Relaxed structures from a DFT study of the etch step (*Si)2(*SiH)GeH + H2O(g) → (*Si)2GeH(OH) + *SiH2 (H2O breaking the Ge-Si dimer bond) on Si0.5Ge0.5(100)-(2×1), with one H on each dimer atom

They can include metastable forms and reference structures, such as a clean host or a free molecule. Learned potentials proposed many of the starting structures, and made any amorphous part.

A slab (Ge28H26OSi28), relaxed in r2SCAN+rVV10 with the first 32 atoms held:
83
Lattice="11.0667 0 0 0 11.0667 0 0 0 27.5" pbc="T T F"
H 3.598 0.842 6.015
H 9.121 0.841 6.005
H 4.704 1.916 6.021
H 10.257 1.954 6.036
H 0.807 3.582 6.037
H 6.372 3.599 6.017
H 1.93 4.685 6.029
H 7.483 4.721 6.046
H 9.133 6.326 6.044
H 3.584 6.371 6
H 4.724 7.489 6.036
H 10.237 7.505 6.044
H 0.831 9.102 6.049
H 6.342 9.119 6.042
H 1.928 10.234 6.017
H 7.467 10.225 6.018
Ge 2.767 0 6.959
Ge 8.3 0 6.959
Si 0 2.767 6.959
Ge 5.533 2.767 6.959
Ge 2.767 5.533 6.959
Si 8.3 5.533 6.959
Si 0 8.3 6.959
Si 5.533 8.3 6.959
Si 1.383 1.383 8.343
Ge 6.917 1.383 8.343
Si 4.15 4.15 8.343
Ge 9.683 4.15 8.343
Si 1.383 6.917 8.343
Si 6.917 6.917 8.343
Ge 4.15 9.683 8.343
Ge 9.683 9.683 8.343
Si 2.725 2.806 9.675
Si 0.05 5.512 9.702
Ge 5.534 5.533 9.721
Ge 2.754 8.278 9.741
Si 8.258 8.305 9.688
Si 5.55 11.047 9.714
Ge 11.063 0.046 9.76
Ge 8.332 2.741 9.787
Ge 4.121 1.386 10.986
Ge 9.665 6.9 10.984
Si 1.367 4.127 11.134
Si 6.931 4.16 11.06
Si 1.395 9.702 11.054
Si 9.711 1.395 11.231
Ge 4.164 6.92 11.22
Ge 6.909 9.671 11.171
Ge 5.546 2.764 12.371
Si 8.28 5.542 12.353
Ge 11.05 8.327 12.361
Si 2.77 11.057 12.352
Si 0.033 2.763 12.578
Ge 2.733 5.489 12.611
Si 5.539 8.31 12.638
Ge 8.336 11.064 12.647
Si 1.462 1.291 13.816
Ge 9.625 4.233 13.849
Si 6.985 6.835 13.837
Si 4.085 9.781 13.834
Ge 4.229 4.073 13.94
Ge 1.288 6.984 13.918
Si 9.778 9.611 13.914
Ge 6.833 1.436 13.958
Si 4.992 0.457 15.12
Ge 3.259 2.179 15.143
Si 6.065 5.077 15.111
Si 10.532 6.039 15.126
Ge 8.807 7.767 15.103
Ge 2.275 8.867 15.116
Si 0.525 10.582 15.054
Ge 7.775 3.326 15.171
H 5.317 0.033 16.512
H 5.715 5.5 16.499
H 10.866 5.651 16.528
H 8.38 8.121 16.545
H 0.193 10.996 16.457
O 8.249 0.086 16.592
H 2.822 2.525 16.576
H 8.194 3.012 16.614
H 2.665 8.534 16.565
H 9.194 0.162 16.763
H 8.049 10.231 16.787

A slab (Ge28H26OSi28), relaxed in r2SCAN+rVV10 with the first 32 atoms held:
83
Lattice="11.0667 0 0 0 11.0667 0 0 0 27.5" pbc="T T F"
H 3.598 0.842 6.015
H 9.121 0.841 6.005
H 4.704 1.916 6.021
H 10.257 1.954 6.036
H 0.807 3.582 6.037
H 6.372 3.599 6.017
H 1.93 4.685 6.029
H 7.483 4.721 6.046
H 9.133 6.326 6.044
H 3.584 6.371 6
H 4.724 7.489 6.036
H 10.237 7.505 6.044
H 0.831 9.102 6.049
H 6.342 9.119 6.042
H 1.928 10.234 6.017
H 7.467 10.225 6.018
Ge 2.767 0 6.959
Ge 8.3 0 6.959
Si 0 2.767 6.959
Ge 5.533 2.767 6.959
Ge 2.767 5.533 6.959
Si 8.3 5.533 6.959
Si 0 8.3 6.959
Si 5.533 8.3 6.959
Si 1.383 1.383 8.343
Ge 6.917 1.383 8.343
Si 4.15 4.15 8.343
Ge 9.683 4.15 8.343
Si 1.383 6.917 8.343
Si 6.917 6.917 8.343
Ge 4.15 9.683 8.343
Ge 9.683 9.683 8.343
Si 2.725 2.808 9.675
Si 0.05 5.514 9.704
Ge 5.532 5.534 9.72
Ge 2.752 8.278 9.741
Si 8.26 8.303 9.689
Si 5.551 11.047 9.714
Ge 11.065 0.044 9.76
Ge 8.333 2.739 9.786
Ge 4.118 1.383 10.983
Ge 9.668 6.903 10.99
Si 1.367 4.129 11.136
Si 6.933 4.162 11.055
Si 1.395 9.701 11.057
Si 9.716 1.396 11.229
Ge 4.16 6.92 11.22
Ge 6.909 9.666 11.17
Ge 5.536 2.774 12.361
Si 8.279 5.542 12.351
Ge 11.054 8.327 12.372
Si 2.769 11.057 12.353
Si 0.038 2.761 12.577
Ge 2.727 5.495 12.618
Si 5.535 8.308 12.636
Ge 8.344 11.056 12.64
Si 1.455 1.28 13.819
Ge 9.631 4.234 13.842
Si 6.982 6.834 13.834
Si 4.079 9.774 13.834
Ge 6.828 1.437 13.93
Ge 4.224 4.073 13.943
Ge 1.293 6.994 13.941
Si 9.789 9.615 13.927
Si 4.993 0.456 15.105
Ge 3.255 2.175 15.138
Si 6.064 5.073 15.107
Si 10.52 6.046 15.125
Ge 8.792 7.775 15.104
Ge 2.27 8.888 15.139
Si 0.515 10.598 15.096
Ge 7.778 3.323 15.154
H 5.344 0.043 16.496
H 5.723 5.489 16.5
H 10.838 5.624 16.523
H 8.342 8.128 16.538
H 0.173 11.052 16.472
H 2.832 2.516 16.576
H 8.188 2.985 16.597
H 2.711 8.544 16.569
O 0.041 8.414 17.628
H 10.166 8.253 17.745
H 0.456 7.576 17.849

A slab (Ge28H26OSi28), relaxed in r2SCAN+rVV10 with the first 32 atoms held:
83
Lattice="11.0667 0 0 0 11.0667 0 0 0 27.5" pbc="T T F"
H 3.598 0.842 6.015
H 9.121 0.841 6.005
H 4.704 1.916 6.021
H 10.257 1.954 6.036
H 0.807 3.582 6.037
H 6.372 3.599 6.017
H 1.93 4.685 6.029
H 7.483 4.721 6.046
H 9.133 6.326 6.044
H 3.584 6.371 6
H 4.724 7.489 6.036
H 10.237 7.505 6.044
H 0.831 9.102 6.049
H 6.342 9.119 6.042
H 1.928 10.234 6.017
H 7.467 10.225 6.018
Ge 2.767 0 6.959
Ge 8.3 0 6.959
Si 0 2.767 6.959
Ge 5.533 2.767 6.959
Ge 2.767 5.533 6.959
Si 8.3 5.533 6.959
Si 0 8.3 6.959
Si 5.533 8.3 6.959
Si 1.383 1.383 8.343
Ge 6.917 1.383 8.343
Si 4.15 4.15 8.343
Ge 9.683 4.15 8.343
Si 1.383 6.917 8.343
Si 6.917 6.917 8.343
Ge 4.15 9.683 8.343
Ge 9.683 9.683 8.343
Si 2.725 2.808 9.674
Si 0.05 5.514 9.703
Ge 5.532 5.534 9.72
Ge 2.752 8.279 9.742
Si 8.26 8.303 9.688
Si 5.551 11.046 9.714
Ge 11.064 0.045 9.761
Ge 8.333 2.739 9.786
Ge 4.119 1.385 10.981
Ge 9.667 6.902 10.989
Si 1.367 4.129 11.135
Si 6.934 4.163 11.056
Si 1.393 9.7 11.059
Si 9.715 1.396 11.23
Ge 4.16 6.92 11.221
Ge 6.909 9.667 11.17
Ge 5.536 2.775 12.361
Si 8.279 5.543 12.353
Ge 11.049 8.328 12.373
Si 2.769 11.059 12.35
Si 0.037 2.764 12.577
Ge 2.727 5.494 12.617
Si 5.539 8.304 12.636
Ge 8.345 11.055 12.642
Si 1.458 1.284 13.817
Ge 9.632 4.238 13.845
Si 6.991 6.839 13.839
Si 4.088 9.78 13.828
Ge 6.83 1.439 13.931
Ge 4.226 4.075 13.943
Ge 1.285 6.987 13.937
Si 9.781 9.608 13.933
Si 4.994 0.46 15.107
Ge 3.256 2.178 15.138
Si 6.065 5.078 15.106
Si 10.514 6.051 15.132
Ge 8.788 7.782 15.133
Ge 2.27 8.887 15.112
Si 0.511 10.6 15.083
Ge 7.777 3.327 15.156
H 5.343 0.042 16.497
H 5.721 5.489 16.5
H 10.846 5.616 16.523
H 0.19 11.04 16.47
H 2.829 2.519 16.575
H 8.187 2.987 16.599
H 8.337 8.129 16.556
H 2.707 8.547 16.553
O 10.992 8.401 17.621
H 0.869 8.493 17.789
H 10.779 7.512 17.919

A slab (Ge28H26OSi28), relaxed in r2SCAN+rVV10 with the first 32 atoms held:
83
Lattice="11.0667 0 0 0 11.0667 0 0 0 27.5" pbc="T T F"
H 3.598 0.842 6.015
H 9.121 0.841 6.005
H 4.704 1.916 6.021
H 10.257 1.954 6.036
H 0.807 3.582 6.037
H 6.372 3.599 6.017
H 1.93 4.685 6.029
H 7.483 4.721 6.046
H 9.133 6.326 6.044
H 3.584 6.371 6
H 4.724 7.489 6.036
H 10.237 7.505 6.044
H 0.831 9.102 6.049
H 6.342 9.119 6.042
H 1.928 10.234 6.017
H 7.467 10.225 6.018
Ge 2.767 0 6.959
Ge 8.3 0 6.959
Si 0 2.767 6.959
Ge 5.533 2.767 6.959
Ge 2.767 5.533 6.959
Si 8.3 5.533 6.959
Si 0 8.3 6.959
Si 5.533 8.3 6.959
Si 1.383 1.383 8.343
Ge 6.917 1.383 8.343
Si 4.15 4.15 8.343
Ge 9.683 4.15 8.343
Si 1.383 6.917 8.343
Si 6.917 6.917 8.343
Ge 4.15 9.683 8.343
Ge 9.683 9.683 8.343
Si 2.723 2.807 9.674
Si 0.049 5.512 9.703
Ge 5.535 5.533 9.721
Ge 2.756 8.278 9.741
Si 8.258 8.301 9.688
Si 5.55 11.045 9.714
Ge 11.064 0.048 9.759
Ge 8.333 2.743 9.787
Ge 4.117 1.382 10.981
Ge 9.662 6.897 10.989
Si 1.365 4.128 11.135
Si 6.936 4.166 11.063
Si 1.396 9.703 11.05
Si 9.715 1.401 11.229
Ge 4.166 6.919 11.222
Ge 6.906 9.663 11.17
Ge 5.535 2.772 12.358
Si 8.276 5.547 12.37
Ge 11.054 8.327 12.354
Si 2.767 11.057 12.353
Si 0.035 2.766 12.585
Ge 2.731 5.49 12.61
Si 5.541 8.302 12.647
Ge 8.342 11.057 12.63
Si 1.46 1.288 13.822
Si 4.078 9.774 13.832
Ge 6.827 1.432 13.923
Ge 4.231 4.076 13.938
Ge 9.631 4.24 13.865
Si 6.992 6.841 13.867
Ge 1.288 6.988 13.915
Si 9.782 9.607 13.903
Si 4.993 0.453 15.103
Ge 3.263 2.18 15.139
Si 6.057 5.074 15.124
Si 10.525 6.068 15.128
Ge 8.8 7.8 15.137
Ge 2.263 8.876 15.117
Si 0.508 10.591 15.065
Ge 7.765 3.316 15.155
H 5.339 0.026 16.491
H 5.672 5.464 16.51
H 10.913 5.672 16.518
H 0.163 10.999 16.459
H 2.845 2.526 16.578
H 8.17 2.933 16.593
H 8.398 8.208 16.555
H 2.66 8.531 16.562
H 9.211 5.532 17.792
O 8.263 5.691 17.758
H 7.869 4.848 18.003

A slab (Ge28H26OSi28), relaxed in r2SCAN+rVV10 with the first 32 atoms held:
83
Lattice="11.0667 0 0 0 11.0667 0 0 0 27.5" pbc="T T F"
H 3.598 0.842 6.015
H 9.121 0.841 6.006
H 4.704 1.916 6.021
H 10.257 1.954 6.036
H 0.807 3.582 6.037
H 6.372 3.599 6.017
H 1.93 4.685 6.029
H 7.483 4.721 6.046
H 9.133 6.326 6.044
H 3.584 6.371 6
H 4.724 7.488 6.036
H 10.237 7.505 6.044
H 0.831 9.102 6.049
H 6.342 9.119 6.042
H 1.928 10.234 6.017
H 7.467 10.225 6.018
Ge 2.767 0 6.959
Ge 8.3 0 6.959
Si 0 2.767 6.959
Ge 5.533 2.767 6.959
Ge 2.767 5.533 6.959
Si 8.3 5.533 6.959
Si 0 8.3 6.959
Si 5.533 8.3 6.959
Si 1.383 1.383 8.343
Ge 6.917 1.383 8.343
Si 4.15 4.15 8.343
Ge 9.683 4.15 8.343
Si 1.383 6.917 8.343
Si 6.917 6.917 8.343
Ge 4.15 9.683 8.343
Ge 9.683 9.683 8.343
Si 2.725 2.806 9.673
Si 0.053 5.51 9.704
Ge 5.553 5.526 9.721
Ge 2.733 8.287 9.741
Si 8.255 8.306 9.69
Si 5.55 11.046 9.714
Ge 0.005 0.025 9.759
Ge 8.325 2.761 9.786
Ge 4.117 1.382 10.983
Ge 9.663 6.899 10.983
Si 1.372 4.125 11.136
Si 6.959 4.19 11.105
Si 1.367 9.674 11.101
Si 9.715 1.399 11.18
Ge 4.163 6.922 11.172
Ge 6.903 9.669 11.173
Ge 5.538 2.779 12.361
Si 8.321 5.586 12.422
Ge 11.002 8.285 12.43
Si 2.763 11.05 12.355
Si 0.028 2.732 12.543
Ge 8.351 0.027 12.601
Ge 2.761 5.506 12.579
Si 5.506 8.294 12.609
Si 1.457 1.285 13.813
Ge 9.655 4.187 13.849
Si 4.078 9.773 13.832
Ge 6.829 1.44 13.924
Ge 4.23 4.084 13.936
Si 6.946 6.862 13.856
Ge 1.329 6.968 13.927
Si 9.76 9.665 13.923
Si 4.989 0.462 15.099
Ge 3.258 2.184 15.126
Si 6.062 5.076 15.125
Ge 2.268 8.879 15.131
Si 0.515 10.602 15.085
Ge 7.776 3.319 15.163
Si 0.111 5.395 15.226
Ge 8.128 8.466 15.215
H 7.075 9.501 15.648
H 1.09 4.413 15.774
H 10.511 5.981 16.424
H 5.325 0.067 16.497
H 5.711 5.471 16.519
H 0.181 11.02 16.477
H 2.835 2.52 16.564
H 8.183 2.973 16.604
H 2.67 8.54 16.575
H 9.357 7.197 16.731
O 8.668 7.866 16.81
